Relaxed point defects in BeSiCs2Te4 (C2)

Each is one defect in a periodic cell, named by the atoms that it adds and removes. Nearby atoms may have rearranged, and its site needn't be the most stable one. Unless it was free, the lattice is the bulk crystal's, which may come from another functional.

One Si vacancy (Be8Cs16Si7Te32), relaxed in r2SCAN:
63
Lattice="0 -13.3773 0 -7.1419 6.6886 -11.6377 16.1057 13.3773 -0.341" pbc="T T T"
Cs 5.156 4.885 -11.798
Be 0.95 6.666 -11.745
Be -3.221 0.013 -11.596
Cs 0.958 11.532 -11.641
Te 3.175 1.415 -10.983
Te 7.58 7.74 -10.932
Te -0.918 8.079 -10.859
Te -5.07 1.427 -10.659
Te 9.137 5.484 -10.389
Te 5.605 11.967 -9.99
Te -2.678 -1.448 -9.669
Te 1.544 5.309 -9.734
Si 3.796 0.022 -8.997
Cs 7.727 15.246 -9.005
Cs -4.685 -4.947 -8.878
Cs -0.321 1.851 -8.833
Si -0.324 6.727 -8.833
Cs 4.033 8.428 -8.789
Si -4.444 0.022 -8.668
Te 2.031 -1.448 -7.995
Te 9.852 11.968 -8.018
Te -2.191 5.307 -7.932
Te 6.321 5.485 -7.618
Te 7.878 7.741 -7.074
Te 4.421 1.429 -7.008
Te 0.268 -5.298 -6.807
Te -3.824 1.415 -6.683
Cs 10.302 4.885 -6.208
Be 2.574 0.013 -6.069
Cs -1.608 -1.847 -6.024
Cs 6.518 11.541 -6.009
Be 10.495 13.356 -6.028
Be -1.599 -6.712 -5.922
Cs 2.574 4.938 -5.891
Be 6.355 6.665 -5.507
Te 12.642 8.055 -5.346
Te 0.725 1.465 -5.24
Te 8.699 1.406 -5.058
Te 4.591 8.16 -4.763
Te 3.14 -1.394 -4.085
Te 11.124 11.966 -4.051
Te -1.005 -8.098 -3.926
Te 7.068 5.322 -3.619
Si 1.302 0.071 -3.255
Si 13.274 6.708 -3.317
Cs 13.344 1.844 -3.232
Si 9.324 0.02 -3.053
Cs 5.329 1.822 -3.069
Cs 9.259 8.534 -3.136
Cs 1.167 -4.868 -2.957
Si 5.193 6.759 -2.773
Te -0.573 -1.366 -2.409
Te 11.476 5.275 -2.318
Te 7.498 -1.41 -2.103
Te 3.354 -8.083 -1.943
Te 1.904 1.472 -1.265
Te 13.898 8.095 -1.313
Te 9.956 1.368 -1.025
Te 5.768 -5.224 -0.788
Be 0.139 -0.023 -0.521
Cs 16.079 4.851 -0.361
Be 12.103 6.668 -0.342
Cs 3.918 -1.751 -0.136
